Relaxed structures: F-43m ZnSe(110) on Fm-3m ZrO2(110)

3 cells of ZnSe(110) on 4 of ZrO2(110), with [1-1-2] along [1-10]; the film is strained by +3.9% and +3.9% in the plane and −2.3% along its normal. The learned potential PET-MAD placed the film on the substrate, for up to three pairs of terminations. DFT then relaxed up to 6 Å on each side of the interface, with the rest of the substrate held and the rest of the film rigid, and the same atoms of each slab alone.

The interface (88 O, 30 Se, 30 Zn and 44 Zr atoms), relaxed in r2SCAN+rVV10:
192
Lattice="7.1852 0 0 0 10.1614 0 0 0 51.84" pbc="T T F"
O 1.797 1.227 6.801
O 5.389 1.227 6.801
O 1.796 3.863 6.801
O 5.388 3.863 6.801
O 1.797 6.308 6.801
O 5.389 6.308 6.801
O 1.796 8.944 6.801
O 5.388 8.944 6.801
Zr 0.001 5.079 7.065
Zr 3.593 5.079 7.065
Zr 0.001 10.16 7.065
Zr 3.593 10.16 7.065
Zr 1.798 2.539 8.455
Zr 5.391 2.539 8.455
Zr 1.798 7.62 8.455
Zr 5.391 7.62 8.455
O 0.001 1.272 8.638
O 3.593 1.272 8.638
O 0.002 3.796 8.637
O 3.594 3.796 8.637
O 0.001 6.353 8.638
O 3.593 6.353 8.638
O 0.002 8.877 8.637
O 3.594 8.877 8.637
O 1.797 1.271 10.432
O 5.39 1.271 10.432
O 1.797 3.819 10.432
O 5.389 3.819 10.432
O 1.797 6.352 10.432
O 5.39 6.352 10.432
O 1.797 8.9 10.432
O 5.389 8.9 10.432
Zr 0 0 10.505
Zr 3.592 0 10.505
Zr 0 5.081 10.505
Zr 3.592 5.081 10.505
O 0 1.27 12.22
O 3.593 1.27 12.22
Zr 1.796 2.54 12.22
Zr 5.389 2.54 12.22
O 0 3.811 12.22
O 3.593 3.811 12.22
O 0 6.351 12.22
O 3.593 6.351 12.22
Zr 1.796 7.621 12.22
Zr 5.389 7.621 12.22
O 0 8.891 12.22
O 3.593 8.891 12.22
Zr 0 0 14.017
Zr 3.593 0 14.017
O 1.796 1.27 14.017
O 5.389 1.27 14.017
O 1.796 3.811 14.017
O 5.389 3.811 14.017
Zr 0 5.081 14.017
Zr 3.593 5.081 14.017
O 1.796 6.351 14.017
O 5.389 6.351 14.017
O 1.796 8.891 14.017
O 5.389 8.891 14.017
O 0 1.27 15.813
O 3.593 1.27 15.813
Zr 1.796 2.54 15.813
Zr 5.389 2.54 15.813
O 0 3.811 15.813
O 3.593 3.811 15.813
O 0 6.351 15.813
O 3.593 6.351 15.813
Zr 1.796 7.621 15.813
Zr 5.389 7.621 15.813
O 0 8.891 15.813
O 3.593 8.891 15.813
Zr 0 0 17.609
Zr 3.593 0 17.609
O 1.796 1.27 17.609
O 5.389 1.27 17.609
O 1.796 3.811 17.609
O 5.389 3.811 17.609
Zr 0 5.081 17.609
Zr 3.593 5.081 17.609
O 1.796 6.351 17.609
O 5.389 6.351 17.609
O 1.796 8.891 17.609
O 5.389 8.891 17.609
O 0 1.27 19.405
O 3.593 1.27 19.405
Zr 1.796 2.54 19.405
Zr 5.389 2.54 19.405
O 0 3.811 19.405
O 3.593 3.811 19.405
O 0 6.351 19.405
O 3.593 6.351 19.405
Zr 1.796 7.621 19.405
Zr 5.389 7.621 19.405
O 0 8.891 19.405
O 3.593 8.891 19.405
O 5.401 9.155 20.971
O 1.83 1.38 21.13
O 5.404 4.014 21.066
Zr 3.624 5.115 21.146
Zr 7.13 5.128 21.13
O 1.811 6.463 21.153
Zr 3.617 10.148 21.203
Zr 7.183 10.124 21.23
O 1.714 3.919 21.305
O 5.385 6.523 21.26
O 1.818 8.996 21.301
O 5.332 1.442 21.414
Zr 1.729 2.534 22.915
O 3.661 3.695 22.881
O 7.059 8.627 22.898
O 3.832 8.707 22.933
O 0.11 6.15 23.013
O 3.535 6.21 23.01
Zr 1.796 7.573 23.033
O 0.29 1.05 23.126
O 6.955 3.616 23.181
O 3.281 1.113 23.265
Zr 5.266 2.401 23.273
Zr 5.441 7.326 23.273
O 1.88 8.995 24.536
O 5.405 0.92 24.578
Zr 3.5 4.88 24.604
O 1.818 3.577 24.73
Zr 0.194 4.925 24.746
O 5.426 5.873 24.739
Zr 3.79 9.818 24.717
Zr 7.127 9.916 24.759
O 1.786 6.145 24.855
O 5.419 8.59 25.001
O 4.728 3.383 25.209
O 0.686 0.599 26.256
Zn 4.723 3.03 27.145
Se 4.091 0.698 27.416
Se 6.857 4.345 27.437
Se 1.973 7.718 27.494
Zn 1.724 0.003 27.728
Zn 7.089 6.702 28.001
Se 3.274 4.202 29.12
Zn 3.144 6.708 29.343
Zn 5.455 0.011 29.364
Zn 0.941 3.407 29.365
Se 5.463 7.681 29.426
Se 0.562 0.966 29.573
Zn 4.361 3.431 31.235
Se 4.269 0.905 31.323
Se 6.755 4.289 31.272
Se 1.936 7.633 31.319
Zn 1.958 10.141 31.341
Zn 6.773 6.779 31.353
Zn 5.557 0.016 33.253
Se 0.727 0.891 33.252
Zn 0.766 3.404 33.253
Se 3.122 4.278 33.252
Zn 3.162 6.791 33.253
Se 5.517 7.665 33.252
Zn 1.964 0.016 35.202
Se 4.319 0.891 35.202
Zn 4.359 3.404 35.202
Se 6.714 4.278 35.202
Zn 6.754 6.791 35.202
Se 1.924 7.665 35.202
Zn 5.557 0.016 37.151
Se 0.727 0.891 37.151
Zn 0.766 3.404 37.151
Se 3.122 4.278 37.151
Zn 3.162 6.791 37.151
Se 5.517 7.665 37.151
Zn 1.964 0.016 39.101
Se 4.319 0.891 39.1
Zn 4.359 3.404 39.101
Se 6.714 4.278 39.1
Zn 6.754 6.791 39.101
Se 1.924 7.665 39.1
Zn 5.566 0.013 41.028
Zn 0.775 3.4 41.028
Zn 3.17 6.787 41.028
Se 0.739 0.883 41.057
Se 3.134 4.27 41.057
Se 5.529 7.657 41.057
Se 4.321 0.889 43
Se 6.716 4.276 43
Se 1.926 7.663 43
Zn 1.971 0.013 43.054
Zn 4.366 3.401 43.054
Zn 6.761 6.788 43.054
Zn 1.113 3.153 44.442
Zn 3.508 6.541 44.442
Zn 5.904 9.928 44.442
Se 0.805 0.833 45.034
Se 3.2 4.22 45.034
Se 5.595 7.607 45.034

The strained slab of F-43m ZnSe(110) alone (30 Se and 30 Zn atoms), relaxed in r2SCAN+rVV10:
60
Lattice="7.1852 0 0 0 10.1614 0 0 0 30.72" pbc="T T F"
Se 4.42 0.825 6.506
Se 6.814 4.212 6.503
Se 2.026 7.598 6.503
Zn 4.73 3.146 7.097
Zn 7.125 6.531 7.095
Zn 2.335 9.918 7.097
Zn 5.589 0.004 8.484
Se 0.752 0.88 8.541
Zn 0.797 3.391 8.482
Se 3.147 4.268 8.54
Zn 3.193 6.779 8.483
Se 5.543 7.654 8.54
Zn 1.999 0.002 10.509
Se 4.357 0.872 10.48
Zn 4.393 3.39 10.509
Se 6.752 4.26 10.479
Zn 6.788 6.777 10.508
Se 1.961 7.646 10.48
Zn 5.58 0.007 12.436
Se 0.75 0.882 12.435
Zn 0.79 3.395 12.436
Se 3.145 4.269 12.435
Zn 3.185 6.782 12.436
Se 5.54 7.656 12.435
Zn 1.988 0.007 14.385
Se 4.343 0.882 14.384
Zn 4.383 3.395 14.385
Se 6.738 4.269 14.384
Zn 6.778 6.782 14.385
Se 1.948 7.656 14.384
Zn 5.58 0.007 16.334
Se 0.75 0.882 16.334
Zn 0.79 3.395 16.334
Se 3.145 4.269 16.334
Zn 3.185 6.782 16.334
Se 5.54 7.656 16.334
Zn 1.988 0.007 18.284
Se 4.343 0.882 18.283
Zn 4.383 3.395 18.284
Se 6.738 4.269 18.283
Zn 6.778 6.782 18.284
Se 1.948 7.656 18.283
Zn 5.589 0.004 20.211
Se 0.763 0.874 20.24
Zn 0.799 3.391 20.211
Se 3.158 4.261 20.24
Zn 3.194 6.779 20.211
Se 5.553 7.648 20.24
Zn 1.994 0.005 22.236
Se 4.345 0.88 22.183
Zn 4.389 3.392 22.236
Se 6.74 4.267 22.183
Zn 6.784 6.779 22.236
Se 1.949 7.654 22.183
Zn 1.137 3.145 23.625
Zn 3.532 6.532 23.625
Zn 5.927 9.919 23.625
Se 0.829 0.824 24.217
Se 3.224 4.211 24.217
Se 5.619 7.598 24.217
